Relaxed structures from a DFT study of these cases:
- a single Mo adatom on bare WC(0001), ending in W
- a 2-atom Mo cluster on bare WC(0001), ending in W
- a 3-atom Mo cluster on bare WC(0001), ending in W
- a 4-atom Mo cluster on bare WC(0001), ending in W
- a 5-atom Mo cluster on bare WC(0001), ending in W
- a 6-atom Mo cluster on bare WC(0001), ending in W

They can include metastable forms and reference structures, such as a clean host or a free molecule. Learned potentials proposed many of the starting structures, and made any amorphous part.

A slab (C36Mo5W48, net moment 1 μB), relaxed in r2SCAN+rVV10 with the first 36 atoms held:
89
Lattice="10.0706 0 0 -5.0353 8.7213 0 0 0 27" pbc="T T F"
W 0 0 2
W 5.035 0 2
W 2.518 1.454 2
W 7.553 1.454 2
W 0 2.907 2
W 5.035 2.907 2
W -2.518 4.361 2
W 2.518 4.361 2
W 0 5.814 2
W 5.035 5.814 2
W -2.518 7.268 2
W 2.518 7.268 2
C 1.678 0 3.416
C 6.714 0 3.416
C -0.839 1.454 3.416
C 4.196 1.454 3.416
C 1.678 2.907 3.416
C 6.714 2.907 3.416
C -0.839 4.361 3.416
C 4.196 4.361 3.416
C -3.357 5.814 3.416
C 1.678 5.814 3.416
C -0.839 7.268 3.416
C 4.196 7.268 3.416
W 0 0 4.833
W 5.035 0 4.833
W 2.518 1.454 4.833
W 7.553 1.454 4.833
W 0 2.907 4.833
W 5.035 2.907 4.833
W -2.518 4.361 4.833
W 2.518 4.361 4.833
W 0 5.814 4.833
W 5.035 5.814 4.833
W -2.518 7.268 4.833
W 2.518 7.268 4.833
C 6.713 0 6.25
C 4.197 4.365 6.25
C 1.677 5.816 6.248
C 1.678 0.001 6.256
C -0.836 1.452 6.251
C 4.194 1.453 6.255
C 1.681 2.904 6.25
C 6.717 2.908 6.251
C -0.837 4.357 6.251
C -3.357 5.816 6.254
C -0.842 7.266 6.253
C 4.196 7.269 6.254
W 0 0.003 7.673
W 2.52 1.451 7.68
W 7.558 1.452 7.662
W 0.008 2.904 7.666
W 5.038 2.91 7.664
W -2.509 4.36 7.673
W 2.518 4.363 7.658
W 0 5.812 7.662
W 5.03 5.819 7.674
W -2.526 7.262 7.675
W 2.515 7.275 7.665
W -0.007 8.719 7.669
C 1.675 0.01 9.116
C -0.824 1.452 9.103
C 4.204 1.463 9.127
C 1.684 2.888 9.089
C 6.742 2.902 9.066
C -0.82 4.35 9.088
C 4.18 4.367 9.07
C 1.659 5.835 9.086
C 6.705 5.821 9.117
C -0.852 7.248 9.087
C 4.182 7.278 9.095
C 1.662 8.71 9.084
W 2.479 4.371 10.426
W 7.567 1.39 10.464
W 2.529 1.466 10.506
W 0.022 2.892 10.46
W 5.107 2.947 10.484
W -2.477 4.347 10.529
W -0.012 5.8 10.451
W 4.975 5.825 10.531
W -2.503 7.287 10.48
W 2.485 7.259 10.455
W -5.026 8.707 10.469
W -0.026 8.693 10.469
Mo 6.492 5.553 12.546
Mo 5.067 1.729 12.59
Mo 7.278 2.777 12.643
Mo 3.931 4.162 12.609
Mo 5.736 3.992 14.112

A slab (C36Mo5W48), relaxed in r2SCAN+rVV10 with the first 36 atoms held:
89
Lattice="10.0706 0 0 -5.0353 8.7213 0 0 0 27" pbc="T T F"
W 0 0 2
W 5.035 0 2
W 2.518 1.454 2
W 7.553 1.454 2
W 0 2.907 2
W 5.035 2.907 2
W -2.518 4.361 2
W 2.518 4.361 2
W 0 5.814 2
W 5.035 5.814 2
W -2.518 7.268 2
W 2.518 7.268 2
C 1.678 0 3.416
C 6.714 0 3.416
C -0.839 1.454 3.416
C 4.196 1.454 3.416
C 1.678 2.907 3.416
C 6.714 2.907 3.416
C -0.839 4.361 3.416
C 4.196 4.361 3.416
C -3.357 5.814 3.416
C 1.678 5.814 3.416
C -0.839 7.268 3.416
C 4.196 7.268 3.416
W 0 0 4.833
W 5.035 0 4.833
W 2.518 1.454 4.833
W 7.553 1.454 4.833
W 0 2.907 4.833
W 5.035 2.907 4.833
W -2.518 4.361 4.833
W 2.518 4.361 4.833
W 0 5.814 4.833
W 5.035 5.814 4.833
W -2.518 7.268 4.833
W 2.518 7.268 4.833
C 1.68 0.001 6.253
C 6.712 0.002 6.258
C 4.199 1.45 6.255
C -0.84 1.454 6.258
C 1.68 2.904 6.251
C 6.716 2.906 6.257
C -0.84 4.364 6.256
C 4.197 4.36 6.25
C -3.357 5.817 6.253
C 1.675 5.814 6.252
C -0.839 7.269 6.255
C 4.195 7.268 6.251
W 2.525 1.45 7.67
W 7.556 1.455 7.679
W 0.005 2.909 7.667
W 5.038 2.905 7.663
W -2.523 4.368 7.667
W 2.519 4.358 7.658
W -0.005 5.812 7.671
W 5.032 5.819 7.661
W -2.518 7.276 7.668
W 2.512 7.265 7.665
W -5.032 8.72 7.664
W 0.004 8.718 7.678
C 1.684 0.005 9.103
C 6.715 0.009 9.122
C 4.201 1.437 9.103
C -0.816 1.451 9.1
C 1.701 2.896 9.086
C 6.71 2.903 9.101
C -0.847 4.371 9.111
C 4.181 4.375 9.086
C 1.662 5.79 9.087
C 6.694 5.842 9.078
C -0.841 7.271 9.118
C 4.187 7.254 9.084
W 5.015 2.905 10.429
W 2.522 4.352 10.444
W 2.496 7.213 10.435
W 2.534 1.45 10.471
W 7.593 1.478 10.547
W 0.05 2.903 10.478
W -2.544 4.414 10.488
W -0.005 5.826 10.479
W 5.011 5.808 10.457
W -2.512 7.262 10.459
W 0.004 8.719 10.502
W 5.047 8.676 10.485
Mo -0.227 1.392 12.593
Mo -1.484 3.578 12.615
Mo 6.381 2.539 12.713
Mo 2.804 8.687 12.663
Mo 7.51 1.472 14.325

A slab (C36Mo5W48), relaxed in RPBE with the first 36 atoms held:
89
Lattice="10.0706 0 0 -5.0353 8.7213 0 0 0 27" pbc="T T F"
W 0 0 2
W 5.035 0 2
W 2.518 1.454 2
W 7.553 1.454 2
W 0 2.907 2
W 5.035 2.907 2
W -2.518 4.361 2
W 2.518 4.361 2
W 0 5.814 2
W 5.035 5.814 2
W -2.518 7.268 2
W 2.518 7.268 2
C 1.678 0 3.416
C 6.714 0 3.416
C -0.839 1.454 3.416
C 4.196 1.454 3.416
C 1.678 2.907 3.416
C 6.714 2.907 3.416
C -0.839 4.361 3.416
C 4.196 4.361 3.416
C -3.357 5.814 3.416
C 1.678 5.814 3.416
C -0.839 7.268 3.416
C 4.196 7.268 3.416
W 0 0 4.833
W 5.035 0 4.833
W 2.518 1.454 4.833
W 7.553 1.454 4.833
W 0 2.907 4.833
W 5.035 2.907 4.833
W -2.518 4.361 4.833
W 2.518 4.361 4.833
W 0 5.814 4.833
W 5.035 5.814 4.833
W -2.518 7.268 4.833
W 2.518 7.268 4.833
C 1.678 0 6.273
C 6.713 0.001 6.271
C -0.837 1.453 6.274
C 4.193 1.452 6.275
C 1.678 2.904 6.273
C 6.716 2.907 6.269
C -0.836 4.359 6.273
C 4.194 4.36 6.265
C -3.355 5.813 6.272
C 1.679 5.816 6.27
C -0.838 7.268 6.272
C 4.195 7.271 6.268
W 0.005 0.004 7.709
W 5.034 0.001 7.706
W 2.51 1.452 7.714
W 7.556 1.452 7.703
W 0.001 2.909 7.709
W 5.033 2.904 7.698
W -2.515 4.356 7.702
W 2.517 4.36 7.697
W 0.003 5.814 7.702
W 5.032 5.814 7.69
W -2.514 7.265 7.708
W 2.521 7.275 7.7
C 6.722 2.902 9.133
C 4.181 4.356 9.119
C 1.699 5.819 9.131
C 6.701 5.804 9.133
C 4.195 7.29 9.138
C 6.715 0.008 9.153
C -0.834 1.45 9.169
C 4.177 1.478 9.161
C 1.677 2.913 9.154
C -0.842 4.351 9.169
C -0.831 7.268 9.153
C -3.355 8.711 9.175
W 7.569 1.464 10.518
W -0.001 2.9 10.542
W 5.049 2.938 10.534
W 2.512 4.359 10.516
W 0.069 5.81 10.547
W 5.001 5.82 10.503
W 2.518 7.264 10.524
W 5.022 8.71 10.546
W 5.055 0.046 10.574
W 2.506 1.487 10.614
W 7.532 4.335 10.566
W -2.523 7.22 10.574
Mo 4.193 1.625 12.616
Mo 6.514 5.904 12.627
Mo -1.28 5.402 12.841
Mo 0.045 7.426 12.8
Mo -2.166 8.419 12.873

A slab (C36Mo5W48), relaxed in PBEsol with the first 36 atoms held:
89
Lattice="10.0706 0 0 -5.0353 8.7213 0 0 0 27" pbc="T T F"
W 0 0 2
W 5.035 0 2
W 2.518 1.454 2
W 7.553 1.454 2
W 0 2.907 2
W 5.035 2.907 2
W -2.518 4.361 2
W 2.518 4.361 2
W 0 5.814 2
W 5.035 5.814 2
W -2.518 7.268 2
W 2.518 7.268 2
C 1.678 0 3.416
C 6.714 0 3.416
C -0.839 1.454 3.416
C 4.196 1.454 3.416
C 1.678 2.907 3.416
C 6.714 2.907 3.416
C -0.839 4.361 3.416
C 4.196 4.361 3.416
C -3.357 5.814 3.416
C 1.678 5.814 3.416
C -0.839 7.268 3.416
C 4.196 7.268 3.416
W 0 0 4.833
W 5.035 0 4.833
W 2.518 1.454 4.833
W 7.553 1.454 4.833
W 0 2.907 4.833
W 5.035 2.907 4.833
W -2.518 4.361 4.833
W 2.518 4.361 4.833
W 0 5.814 4.833
W 5.035 5.814 4.833
W -2.518 7.268 4.833
W 2.518 7.268 4.833
C 1.678 0 6.249
C 6.715 0.001 6.246
C -0.837 1.453 6.25
C 4.194 1.452 6.249
C 1.677 2.905 6.249
C 6.716 2.906 6.245
C -0.836 4.359 6.249
C 4.194 4.36 6.24
C -3.355 5.811 6.247
C 1.679 5.817 6.246
C -0.839 7.268 6.247
C 4.196 7.272 6.245
W 5.032 5.813 7.646
W 0.006 0.005 7.668
W 5.036 0.002 7.66
W 2.51 1.455 7.668
W 7.558 1.451 7.662
W 0 2.908 7.667
W 5.033 2.904 7.654
W 2.516 4.362 7.654
W 7.554 4.354 7.659
W 0.002 5.814 7.657
W -2.514 7.265 7.66
W 2.522 7.276 7.659
C 6.719 0.009 9.09
C -0.833 1.449 9.107
C 4.178 1.48 9.087
C 1.674 2.917 9.088
C 6.721 2.899 9.07
C -0.845 4.349 9.104
C 4.177 4.354 9.054
C 1.699 5.82 9.069
C 6.701 5.806 9.065
C -0.825 7.269 9.079
C 4.196 7.291 9.076
C -3.354 8.714 9.108
W 7.572 1.464 10.439
W 5.046 2.942 10.448
W 2.511 4.359 10.433
W 5.005 5.815 10.415
W 2.521 7.265 10.442
W 5.057 0.056 10.485
W 2.509 1.496 10.518
W -0.005 2.899 10.456
W 7.527 4.336 10.477
W 0.066 5.812 10.454
W -2.509 7.227 10.473
W 5.03 8.708 10.469
Mo 4.193 1.591 12.47
Mo 6.463 6.019 12.502
Mo -0.021 7.365 12.615
Mo -1.4 5.412 12.703
Mo -2.203 8.44 12.709

A slab (C36Mo5W48, net moment 0.4 μB), relaxed in RPBE with the first 36 atoms held:
89
Lattice="10.0706 0 0 -5.0353 8.7213 0 0 0 27" pbc="T T F"
W 0 0 2
W 5.035 0 2
W 2.518 1.454 2
W 7.553 1.454 2
W 0 2.907 2
W 5.035 2.907 2
W -2.518 4.361 2
W 2.518 4.361 2
W 0 5.814 2
W 5.035 5.814 2
W -2.518 7.268 2
W 2.518 7.268 2
C 1.678 0 3.416
C 6.714 0 3.416
C -0.839 1.454 3.416
C 4.196 1.454 3.416
C 1.678 2.907 3.416
C 6.714 2.907 3.416
C -0.839 4.361 3.416
C 4.196 4.361 3.416
C -3.357 5.814 3.416
C 1.678 5.814 3.416
C -0.839 7.268 3.416
C 4.196 7.268 3.416
W 0 0 4.833
W 5.035 0 4.833
W 2.518 1.454 4.833
W 7.553 1.454 4.833
W 0 2.907 4.833
W 5.035 2.907 4.833
W -2.518 4.361 4.833
W 2.518 4.361 4.833
W 0 5.814 4.833
W 5.035 5.814 4.833
W -2.518 7.268 4.833
W 2.518 7.268 4.833
C 1.677 0.001 6.274
C 6.713 -0.001 6.269
C -0.836 1.452 6.27
C 4.194 1.453 6.273
C 1.681 2.904 6.269
C 6.717 2.908 6.27
C -0.838 4.357 6.27
C 4.197 4.364 6.268
C -3.357 5.816 6.272
C 1.677 5.816 6.267
C -0.841 7.267 6.271
C 4.196 7.268 6.273
W 0 0.002 7.708
W 2.52 1.451 7.713
W 7.558 1.452 7.697
W 0.007 2.904 7.702
W 5.039 2.91 7.699
W -2.51 4.36 7.708
W 2.518 4.363 7.693
W 0 5.812 7.697
W 5.031 5.817 7.709
W -2.525 7.263 7.709
W 2.516 7.274 7.7
W -0.006 8.72 7.704
C 1.683 2.889 9.14
C 6.741 2.901 9.123
C -0.827 4.35 9.143
C 4.183 4.367 9.125
C 1.66 5.832 9.138
C -0.848 7.253 9.139
C 1.663 8.711 9.137
C 1.677 0.013 9.165
C -0.828 1.451 9.156
C 4.207 1.464 9.179
C 6.705 5.819 9.168
C 4.187 7.273 9.151
W 7.567 1.394 10.533
W 0.02 2.894 10.526
W 2.481 4.37 10.493
W -0.013 5.803 10.518
W -2.504 7.288 10.538
W 2.486 7.259 10.521
W -5.024 8.707 10.534
W -0.022 8.693 10.539
W 2.528 1.466 10.572
W 5.103 2.946 10.553
W -2.481 4.354 10.602
W 4.987 5.824 10.608
Mo 5.052 1.75 12.706
Mo 3.917 4.184 12.729
Mo 6.518 5.581 12.675
Mo 7.285 2.786 12.756
Mo 5.735 4.025 14.252

A slab (C36Mo5W48), relaxed in PBEsol with the first 36 atoms held:
89
Lattice="10.0706 0 0 -5.0353 8.7213 0 0 0 27" pbc="T T F"
W 0 0 2
W 5.035 0 2
W 2.518 1.454 2
W 7.553 1.454 2
W 0 2.907 2
W 5.035 2.907 2
W -2.518 4.361 2
W 2.518 4.361 2
W 0 5.814 2
W 5.035 5.814 2
W -2.518 7.268 2
W 2.518 7.268 2
C 1.678 0 3.416
C 6.714 0 3.416
C -0.839 1.454 3.416
C 4.196 1.454 3.416
C 1.678 2.907 3.416
C 6.714 2.907 3.416
C -0.839 4.361 3.416
C 4.196 4.361 3.416
C -3.357 5.814 3.416
C 1.678 5.814 3.416
C -0.839 7.268 3.416
C 4.196 7.268 3.416
W 0 0 4.833
W 5.035 0 4.833
W 2.518 1.454 4.833
W 7.553 1.454 4.833
W 0 2.907 4.833
W 5.035 2.907 4.833
W -2.518 4.361 4.833
W 2.518 4.361 4.833
W 0 5.814 4.833
W 5.035 5.814 4.833
W -2.518 7.268 4.833
W 2.518 7.268 4.833
C -0.835 1.452 6.246
C 4.193 1.452 6.249
C 1.681 2.904 6.245
C 6.718 2.908 6.245
C -0.837 4.357 6.245
C 4.196 4.365 6.244
C -3.357 5.816 6.248
C 1.676 5.816 6.243
C -0.842 7.267 6.247
C 4.196 7.269 6.248
C 1.677 8.72 6.244
C 1.677 0.001 6.25
W 2.517 4.363 7.65
W 0.001 0.003 7.666
W 2.52 1.451 7.671
W 7.559 1.451 7.652
W 0.008 2.904 7.66
W 5.038 2.91 7.651
W -2.509 4.36 7.663
W 0 5.812 7.655
W 5.03 5.819 7.664
W -2.526 7.263 7.668
W 2.515 7.275 7.658
W -0.008 8.719 7.661
C 6.745 2.901 9.049
C 1.677 0.013 9.104
C -0.825 1.451 9.092
C 4.206 1.463 9.111
C 1.683 2.888 9.079
C -0.822 4.35 9.078
C 4.181 4.37 9.054
C 1.659 5.834 9.074
C 6.705 5.82 9.099
C -0.848 7.251 9.078
C 4.184 7.277 9.085
C 1.661 8.709 9.073
W 7.564 1.391 10.442
W 0.02 2.893 10.444
W 2.482 4.371 10.407
W -0.013 5.802 10.434
W 2.484 7.259 10.437
W 2.533 1.465 10.49
W 5.106 2.95 10.452
W -2.482 4.349 10.509
W 4.98 5.822 10.515
W -2.505 7.282 10.456
W -5.022 8.707 10.45
W -0.023 8.696 10.455
Mo 6.508 5.56 12.529
Mo 5.045 1.759 12.562
Mo 7.258 2.79 12.604
Mo 3.93 4.188 12.568
Mo 5.725 4.003 14.062

A slab (C36Mo6W48, net moment 0.7 μB), relaxed in r2SCAN+rVV10 with the first 36 atoms held:
90
Lattice="10.0706 0 0 -5.0353 8.7213 0 0 0 27" pbc="T T F"
W 0 0 2
W 5.035 0 2
W 2.518 1.454 2
W 7.553 1.454 2
W 0 2.907 2
W 5.035 2.907 2
W -2.518 4.361 2
W 2.518 4.361 2
W 0 5.814 2
W 5.035 5.814 2
W -2.518 7.268 2
W 2.518 7.268 2
C 1.678 0 3.416
C 6.714 0 3.416
C -0.839 1.454 3.416
C 4.196 1.454 3.416
C 1.678 2.907 3.416
C 6.714 2.907 3.416
C -0.839 4.361 3.416
C 4.196 4.361 3.416
C -3.357 5.814 3.416
C 1.678 5.814 3.416
C -0.839 7.268 3.416
C 4.196 7.268 3.416
W 0 0 4.833
W 5.035 0 4.833
W 2.518 1.454 4.833
W 7.553 1.454 4.833
W 0 2.907 4.833
W 5.035 2.907 4.833
W -2.518 4.361 4.833
W 2.518 4.361 4.833
W 0 5.814 4.833
W 5.035 5.814 4.833
W -2.518 7.268 4.833
W 2.518 7.268 4.833
C 1.682 2.91 6.25
C -0.844 4.362 6.248
C -0.843 7.266 6.247
C 1.68 0 6.253
C 6.716 -0.001 6.253
C -0.84 1.455 6.251
C 4.199 1.454 6.25
C 6.713 2.911 6.255
C 4.198 4.364 6.254
C 1.683 5.815 6.252
C 6.707 5.814 6.254
C 4.195 7.266 6.257
W -0.002 0.004 7.673
W 2.527 1.449 7.662
W 7.553 1.458 7.67
W 0.003 2.913 7.66
W 5.036 2.912 7.674
W 2.523 4.357 7.671
W 7.543 4.371 7.673
W -0.003 5.808 7.657
W 5.03 5.818 7.688
W -2.525 7.262 7.67
W 2.519 7.267 7.675
W 0.004 8.717 7.662
C 6.711 0.001 9.101
C 4.22 1.444 9.072
C -0.836 1.48 9.066
C 1.704 2.899 9.096
C 6.696 2.936 9.101
C -0.841 4.371 9.069
C 4.2 4.371 9.113
C 1.672 5.79 9.079
C 6.689 5.815 9.117
C -0.852 7.233 9.065
C 4.194 7.278 9.137
C -3.366 8.708 9.088
W 0.002 5.809 10.439
W -0.023 8.661 10.447
W -0.017 0.076 10.515
W 2.558 1.41 10.483
W 7.512 1.512 10.491
W 5.012 2.895 10.516
W 0.037 2.967 10.468
W -2.499 4.36 10.508
W 2.531 4.372 10.469
W 5.021 5.811 10.507
W 2.474 7.242 10.492
W -2.516 7.278 10.48
Mo 6.11 0.939 12.576
Mo -1.066 1.99 12.625
Mo 1.529 2.205 12.603
Mo 6.537 3.237 12.615
Mo 3.52 8.34 12.608
Mo -3.67 8.571 12.639

A slab (C36Mo6W48, net moment 1.2 μB), relaxed in r2SCAN+rVV10 with the first 36 atoms held:
90
Lattice="10.0706 0 0 -5.0353 8.7213 0 0 0 27" pbc="T T F"
W 0 0 2
W 5.035 0 2
W 2.518 1.454 2
W 7.553 1.454 2
W 0 2.907 2
W 5.035 2.907 2
W -2.518 4.361 2
W 2.518 4.361 2
W 0 5.814 2
W 5.035 5.814 2
W -2.518 7.268 2
W 2.518 7.268 2
C 1.678 0 3.416
C 6.714 0 3.416
C -0.839 1.454 3.416
C 4.196 1.454 3.416
C 1.678 2.907 3.416
C 6.714 2.907 3.416
C -0.839 4.361 3.416
C 4.196 4.361 3.416
C -3.357 5.814 3.416
C 1.678 5.814 3.416
C -0.839 7.268 3.416
C 4.196 7.268 3.416
W 0 0 4.833
W 5.035 0 4.833
W 2.518 1.454 4.833
W 7.553 1.454 4.833
W 0 2.907 4.833
W 5.035 2.907 4.833
W -2.518 4.361 4.833
W 2.518 4.361 4.833
W 0 5.814 4.833
W 5.035 5.814 4.833
W -2.518 7.268 4.833
W 2.518 7.268 4.833
C 6.718 0.003 6.245
C -0.838 1.453 6.25
C 4.2 1.456 6.247
C 1.674 2.91 6.249
C 4.199 7.263 6.249
C -3.358 8.715 6.25
C 6.715 2.914 6.252
C -0.841 4.363 6.258
C 4.199 4.363 6.256
C 1.676 5.813 6.253
C 6.714 5.811 6.257
C -0.841 7.264 6.252
W 5.033 0.006 7.659
W 2.511 1.451 7.652
W 7.557 1.465 7.659
W -0.003 2.909 7.674
W 5.04 2.913 7.672
W -2.513 4.365 7.687
W 2.516 4.362 7.672
W 0.001 5.817 7.68
W 5.042 5.809 7.687
W -2.519 7.259 7.678
W 2.522 7.267 7.658
W 5.031 8.711 7.662
C 6.726 0.031 9.047
C 4.188 1.443 9.066
C 9.216 1.459 9.07
C 1.661 2.908 9.07
C 6.721 2.926 9.109
C -0.826 4.362 9.141
C 4.22 4.362 9.119
C 1.69 5.809 9.102
C 6.718 5.805 9.128
C 4.2 7.241 9.085
C -0.852 7.285 9.082
C -3.368 8.693 9.088
W 5.087 0.02 10.443
W 2.48 1.417 10.438
W 7.549 1.458 10.446
W 2.522 7.308 10.434
W 10.052 0.007 10.467
W -0.002 2.866 10.521
W 5.028 2.87 10.501
W 2.559 4.311 10.491
W -2.502 4.364 10.493
W 0.019 5.869 10.506
W -2.503 7.25 10.541
W 5.035 5.826 10.552
Mo 3.637 0.707 12.535
Mo -3.62 8.589 12.548
Mo 4.295 4.114 12.637
Mo 0.345 4.442 12.559
Mo 2.569 5.819 12.561
Mo 2.083 2.791 12.768

A slab (C36Mo6W48), relaxed in r2SCAN+rVV10 with the first 36 atoms held:
90
Lattice="10.0706 0 0 -5.0353 8.7213 0 0 0 27" pbc="T T F"
W 0 0 2
W 5.035 0 2
W 2.518 1.454 2
W 7.553 1.454 2
W 0 2.907 2
W 5.035 2.907 2
W -2.518 4.361 2
W 2.518 4.361 2
W 0 5.814 2
W 5.035 5.814 2
W -2.518 7.268 2
W 2.518 7.268 2
C 1.678 0 3.416
C 6.714 0 3.416
C -0.839 1.454 3.416
C 4.196 1.454 3.416
C 1.678 2.907 3.416
C 6.714 2.907 3.416
C -0.839 4.361 3.416
C 4.196 4.361 3.416
C -3.357 5.814 3.416
C 1.678 5.814 3.416
C -0.839 7.268 3.416
C 4.196 7.268 3.416
W 0 0 4.833
W 5.035 0 4.833
W 2.518 1.454 4.833
W 7.553 1.454 4.833
W 0 2.907 4.833
W 5.035 2.907 4.833
W -2.518 4.361 4.833
W 2.518 4.361 4.833
W 0 5.814 4.833
W 5.035 5.814 4.833
W -2.518 7.268 4.833
W 2.518 7.268 4.833
C 4.195 1.455 6.249
C 9.229 1.453 6.249
C 1.68 2.906 6.247
C -0.838 4.362 6.247
C -0.837 7.267 6.248
C 1.68 8.72 6.25
C 1.676 0.004 6.254
C 6.712 2.904 6.256
C 4.199 4.365 6.255
C 1.68 5.816 6.251
C 6.71 5.814 6.252
C 4.198 7.264 6.258
W 5.042 0 7.666
W 10.066 0.004 7.673
W 2.515 1.45 7.674
W 7.549 1.457 7.677
W -0.001 2.908 7.665
W 5.031 2.906 7.672
W -2.518 4.362 7.664
W 2.521 4.36 7.66
W 0.006 5.815 7.662
W 5.038 5.815 7.693
W -2.518 7.271 7.661
W 2.521 7.268 7.672
C 1.665 0.025 9.1
C 4.19 1.434 9.086
C -0.851 1.475 9.079
C 1.657 2.885 9.084
C 6.705 2.883 9.092
C -0.819 4.357 9.076
C 4.201 4.384 9.132
C -3.358 5.816 9.102
C 1.678 5.822 9.071
C 4.203 7.235 9.15
C -0.802 7.273 9.067
C 1.672 8.719 9.097
W 5.04 0.013 10.448
W -0.009 2.907 10.446
W 2.449 4.363 10.434
W -2.439 7.297 10.446
W 10.033 0.034 10.496
W 7.538 1.432 10.507
W 2.5 1.462 10.497
W 5.013 2.881 10.511
W -2.473 4.33 10.473
W 0.013 5.816 10.469
W 2.491 7.241 10.497
W 5.088 5.799 10.613
Mo 6.507 3.269 12.491
Mo 3.808 4.211 12.546
Mo -2.454 5.88 12.544
Mo -3.684 8.187 12.507
Mo 4.015 7.4 12.646
Mo 5.374 5.521 13.535

A slab (C36Mo6W48), relaxed in r2SCAN+rVV10 with the first 36 atoms held:
90
Lattice="10.0706 0 0 -5.0353 8.7213 0 0 0 27" pbc="T T F"
W 0 0 2
W 5.035 0 2
W 2.518 1.454 2
W 7.553 1.454 2
W 0 2.907 2
W 5.035 2.907 2
W -2.518 4.361 2
W 2.518 4.361 2
W 0 5.814 2
W 5.035 5.814 2
W -2.518 7.268 2
W 2.518 7.268 2
C 1.678 0 3.416
C 6.714 0 3.416
C -0.839 1.454 3.416
C 4.196 1.454 3.416
C 1.678 2.907 3.416
C 6.714 2.907 3.416
C -0.839 4.361 3.416
C 4.196 4.361 3.416
C -3.357 5.814 3.416
C 1.678 5.814 3.416
C -0.839 7.268 3.416
C 4.196 7.268 3.416
W 0 0 4.833
W 5.035 0 4.833
W 2.518 1.454 4.833
W 7.553 1.454 4.833
W 0 2.907 4.833
W 5.035 2.907 4.833
W -2.518 4.361 4.833
W 2.518 4.361 4.833
W 0 5.814 4.833
W 5.035 5.814 4.833
W -2.518 7.268 4.833
W 2.518 7.268 4.833
C 4.199 1.453 6.25
C 1.681 2.908 6.25
C -0.844 4.362 6.248
C -0.843 7.266 6.247
C 1.679 0.001 6.254
C 6.717 -0.001 6.253
C -0.84 1.454 6.254
C 6.713 2.91 6.255
C 4.199 4.364 6.253
C 1.682 5.815 6.252
C 6.707 5.814 6.253
C 4.195 7.268 6.257
W -0.001 0.005 7.677
W 2.528 1.449 7.661
W 7.553 1.457 7.67
W 0.002 2.912 7.66
W 5.037 2.912 7.671
W 2.523 4.356 7.669
W 7.541 4.371 7.67
W -0.004 5.808 7.654
W 5.029 5.819 7.686
W -2.525 7.262 7.667
W 2.519 7.266 7.675
W 0.005 8.717 7.66
C 6.713 0.002 9.103
C 4.224 1.444 9.069
C -0.838 1.481 9.072
C 1.704 2.899 9.098
C 6.695 2.939 9.098
C -0.841 4.373 9.067
C 4.2 4.373 9.11
C 1.67 5.786 9.077
C 6.687 5.815 9.113
C -0.853 7.233 9.061
C 4.195 7.278 9.136
C -3.363 8.713 9.089
W 0.001 5.809 10.438
W -0.021 8.656 10.445
W -0.018 0.075 10.541
W 2.57 1.408 10.478
W 7.505 1.522 10.492
W 5.011 2.901 10.513
W 0.032 2.97 10.467
W -2.502 4.365 10.504
W 2.532 4.366 10.465
W 5.018 5.815 10.505
W 2.47 7.23 10.486
W -2.519 7.284 10.477
Mo 6.067 0.949 12.57
Mo -1.098 1.986 12.634
Mo 1.468 2.159 12.584
Mo 6.531 3.241 12.609
Mo 3.498 8.348 12.581
Mo -3.619 8.515 12.623

A slab (C36Mo6W48), relaxed in r2SCAN+rVV10 with the first 36 atoms held:
90
Lattice="10.0706 0 0 -5.0353 8.7213 0 0 0 27" pbc="T T F"
W 0 0 2
W 5.035 0 2
W 2.518 1.454 2
W 7.553 1.454 2
W 0 2.907 2
W 5.035 2.907 2
W -2.518 4.361 2
W 2.518 4.361 2
W 0 5.814 2
W 5.035 5.814 2
W -2.518 7.268 2
W 2.518 7.268 2
C 1.678 0 3.416
C 6.714 0 3.416
C -0.839 1.454 3.416
C 4.196 1.454 3.416
C 1.678 2.907 3.416
C 6.714 2.907 3.416
C -0.839 4.361 3.416
C 4.196 4.361 3.416
C -3.357 5.814 3.416
C 1.678 5.814 3.416
C -0.839 7.268 3.416
C 4.196 7.268 3.416
W 0 0 4.833
W 5.035 0 4.833
W 2.518 1.454 4.833
W 7.553 1.454 4.833
W 0 2.907 4.833
W 5.035 2.907 4.833
W -2.518 4.361 4.833
W 2.518 4.361 4.833
W 0 5.814 4.833
W 5.035 5.814 4.833
W -2.518 7.268 4.833
W 2.518 7.268 4.833
C 6.716 2.91 6.248
C -3.353 5.818 6.248
C 1.677 5.813 6.249
C 4.196 7.269 6.248
C 1.672 8.72 6.247
C 1.676 0 6.255
C -0.837 1.455 6.251
C 4.196 1.452 6.255
C 1.68 2.907 6.251
C -0.836 4.364 6.253
C 4.196 4.36 6.251
C -0.843 7.267 6.254
W 5.026 0 7.672
W 2.516 1.455 7.677
W 7.555 1.451 7.656
W 0.004 2.909 7.669
W 5.044 2.903 7.665
W -2.512 4.368 7.667
W 2.523 4.359 7.671
W -0.001 5.822 7.673
W 5.04 5.815 7.659
W -2.522 7.267 7.676
W 2.51 7.262 7.661
W 5.029 8.72 7.667
C 4.197 1.451 9.109
C 9.224 1.458 9.099
C 1.691 2.922 9.088
C 6.743 2.909 9.059
C -0.847 4.393 9.095
C 4.231 4.358 9.088
C -3.341 5.825 9.091
C 1.7 5.811 9.092
C -0.855 7.272 9.113
C 4.17 7.26 9.066
C -3.379 8.708 9.104
C 1.648 8.689 9.079
W 7.51 1.417 10.429
W 2.513 7.282 10.446
W 5.011 0.002 10.478
W 2.443 1.451 10.505
W 5.124 2.933 10.501
W -0.043 2.976 10.489
W -2.512 4.354 10.511
W 2.597 4.385 10.515
W 0.039 5.815 10.506
W 5.05 5.859 10.45
W -2.525 7.287 10.485
W 4.966 8.706 10.493
Mo 4.409 4.418 12.523
Mo 3.642 2.232 12.57
Mo 8.656 2.315 12.575
Mo -1.044 4.711 12.579
Mo 0.853 1.164 12.678
Mo 1.408 3.528 12.665
